Relaxed structures: Hf5MoSi4

One point defect at a time was put into Hf5MoSi4: Mo interstitial; Hf interstitial. The perfect cell has 30 atoms. Its lattice was held, and the atoms relaxed.

A neutral Mo interstitial in Hf5MoSi4 (P4/m), 30-atom cell, relaxed in r2SCAN:
{"group": "P4/m", "cell": {"a": 6.831, "c": 11.08}, "sites": [["Hf", "1a", 0, 0, 0], ["Hf", "2g", 0, 0, 0.3266], ["Hf", "4k", 0.1568, 0.3178, 0.5], ["Hf", "8l", 0.1748, 0.327, 0.1619], ["Mo", "1c", 0.5, 0.5, 0], ["Mo", "1d", 0.5, 0.5, 0.5], ["Mo", "2h", 0.5, 0.5, 0.2905], ["Si", "4j", 0.128, 0.622, 0], ["Si", "8l", 0.1318, 0.6211, 0.3294]]}

A neutral Mo interstitial in Hf5MoSi4 (P4/m), 30-atom cell, relaxed in PBEsol:
{"group": "P4/m", "cell": {"a": 6.8, "c": 10.976}, "sites": [["Hf", "1a", 0, 0, 0], ["Hf", "2g", 0, 0, 0.3266], ["Hf", "4k", 0.1563, 0.3175, 0.5], ["Hf", "8l", 0.1738, 0.326, 0.1619], ["Mo", "1c", 0.5, 0.5, 0], ["Mo", "1d", 0.5, 0.5, 0.5], ["Mo", "2h", 0.5, 0.5, 0.2887], ["Si", "4j", 0.1291, 0.6217, 0], ["Si", "8l", 0.1332, 0.6208, 0.3294]]}

A neutral Hf interstitial in Hf5MoSi4 (P4/m), 30-atom cell, relaxed in r2SCAN:
{"group": "P4/m", "cell": {"a": 6.831, "c": 11.08}, "sites": [["Hf", "1a", 0, 0, 0], ["Hf", "1c", 0.5, 0.5, 0], ["Hf", "2g", 0, 0, 0.3276], ["Hf", "4k", 0.1573, 0.3171, 0.5], ["Hf", "8l", 0.1716, 0.324, 0.1631], ["Mo", "1d", 0.5, 0.5, 0.5], ["Mo", "2h", 0.5, 0.5, 0.2896], ["Si", "4j", 0.1241, 0.6228, 0], ["Si", "8l", 0.1319, 0.6202, 0.3299]]}

A neutral Hf interstitial in Hf5MoSi4 (P4/m), 30-atom cell, relaxed in PBEsol:
{"group": "P4/m", "cell": {"a": 6.8, "c": 10.976}, "sites": [["Hf", "1a", 0, 0, 0], ["Hf", "1c", 0.5, 0.5, 0], ["Hf", "2g", 0, 0, 0.3274], ["Hf", "4k", 0.1566, 0.3167, 0.5], ["Hf", "8l", 0.1711, 0.3232, 0.1629], ["Mo", "1d", 0.5, 0.5, 0.5], ["Mo", "2h", 0.5, 0.5, 0.2882], ["Si", "4j", 0.1245, 0.6227, 0], ["Si", "8l", 0.1332, 0.6199, 0.3298]]}
